Relaxed structures: Fddd Sc2Se3(001) on F-43m GaAs(110)

1 cell of Sc2Se3(001) on 2 of GaAs(110), with [1-10] along [1-1-2]; the film is strained by +4.2% and +3.9% in the plane and −1.7% along its normal. The learned potential PET-MAD placed the film on the substrate, for up to three pairs of terminations. DFT then relaxed up to 6 Å on each side of the interface, with the rest of the substrate held and the rest of the film rigid, and the same atoms of each slab alone.

The interface (24 As, 24 Ga, 16 Sc and 24 Se atoms), relaxed in r2SCAN+rVV10:
88
Lattice="3.9949 5.6497 0 -3.9949 5.6497 0 0 0 60.48" pbc="T T F"
As -0.008 1.229 7.776
As -0.008 6.878 7.776
Ga -2.005 8.071 8.445
Ga 1.99 8.071 8.445
Ga -0.001 0.015 9.929
Ga -0.001 5.665 9.929
As -2 4.246 10.029
As 1.995 4.246 10.029
As -0.001 1.387 11.995
As -0.001 7.037 11.995
Ga -1.998 8.46 12.027
Ga 1.997 8.46 12.027
Ga 0 0 14.008
As -1.998 4.237 14.008
As 1.997 4.237 14.008
Ga 0 5.65 14.008
As 0 1.412 16.006
Ga -1.997 2.825 16.006
Ga 1.997 2.825 16.006
As 0 7.062 16.006
Ga 0 0 18.003
As -1.998 4.237 18.003
As 1.997 4.237 18.003
Ga 0 5.65 18.003
As 0 1.412 20.001
Ga -1.997 2.825 20.001
Ga 1.997 2.825 20.001
As 0 7.062 20.001
Ga 0 0 21.998
As -1.998 4.237 21.998
As 1.997 4.237 21.998
Ga 0 5.65 21.998
As 0 1.412 23.996
Ga -1.997 2.825 23.996
Ga 1.997 2.825 23.996
As 0 7.062 23.996
Ga 0.001 0.005 25.973
As -2.011 4.229 25.998
As 2.012 4.232 25.998
Ga -0.001 5.631 25.993
As 0.004 1.519 27.906
As -0.002 7.003 28.023
Ga -1.938 8.498 28.023
Ga 1.941 8.49 28.02
Ga 0.007 11.228 29.673
Ga -0.004 5.462 29.948
As -2.049 4.108 30.092
As 2.052 4.123 30.093
Se 0.016 0.994 32.056
Se -0.027 6.795 32.068
Sc 0 9.497 32.085
Se 2.047 3.813 33.921
Se -2.052 3.869 33.923
Sc -2.023 6.637 33.913
Sc 2.01 6.631 33.85
Se -0.058 0.927 35.724
Se 0.054 6.757 35.713
Sc -0.005 9.482 35.762
Se -2.071 3.767 37.695
Se 2.05 3.92 37.694
Sc 1.99 6.666 37.66
Se -0.074 1.018 39.531
Sc -0.009 3.842 39.481
Se 0.059 6.665 39.53
Sc -0.012 9.492 39.58
Se -1.945 3.771 41.368
Se 1.922 3.918 41.368
Sc 1.99 6.671 41.401
Se -0.077 1.095 43.35
Sc -0.008 3.844 43.314
Se 0.055 6.595 43.35
Sc -2.008 6.666 45.134
Se -1.939 3.841 45.187
Se 1.924 3.842 45.185
Sc 1.989 6.667 45.239
Se 0.053 1.094 47.024
Se -0.075 6.592 47.022
Sc -0.007 3.841 47.056
Sc -2.006 6.666 48.886
Se 1.931 3.746 48.999
Se -1.95 3.939 49
Se -0.019 0.991 50.767
Se -0.003 6.691 50.769
Sc -0.013 3.845 50.928
Sc -0.01 9.495 50.901
Sc -2.008 6.671 52.356
Se 2.003 3.599 52.711
Se -2.023 4.087 52.71

The strained slab of Fddd Sc2Se3(001) alone (16 Sc and 24 Se atoms), relaxed in r2SCAN+rVV10:
40
Lattice="3.9949 5.6497 0 -3.9949 5.6497 0 0 0 34.56" pbc="T T F"
Se 0.011 0.773 6.932
Se -0.029 6.915 6.933
Sc -0.009 9.494 7.268
Sc -2.006 6.669 8.747
Sc 1.988 6.669 8.714
Se 1.991 3.82 8.871
Se -2.01 3.868 8.872
Se -0.073 0.923 10.642
Se 0.055 6.768 10.641
Sc -0.009 9.495 10.762
Se -2.071 3.771 12.614
Se 2.05 3.924 12.614
Sc 1.989 6.67 12.579
Sc -0.009 3.847 14.401
Se 0.059 6.669 14.45
Se -0.074 1.022 14.451
Sc -0.012 9.496 14.5
Se -1.945 3.775 16.288
Se 1.922 3.922 16.288
Sc 1.99 6.675 16.321
Sc -0.008 3.848 18.234
Se -0.077 1.099 18.269
Se 0.055 6.599 18.27
Se -1.939 3.845 20.106
Se 1.924 3.846 20.105
Sc -2.008 6.67 20.054
Sc 1.989 6.671 20.158
Se 0.053 1.098 21.944
Se -0.075 6.596 21.942
Sc -0.007 3.845 21.975
Sc -2.006 6.67 23.805
Se 1.931 3.75 23.918
Se -1.95 3.944 23.92
Se -0.019 0.995 25.687
Se -0.003 6.695 25.688
Sc -0.013 3.849 25.847
Sc -0.01 9.5 25.821
Sc -2.008 6.675 27.276
Se 2.002 3.604 27.631
Se -2.023 4.091 27.629
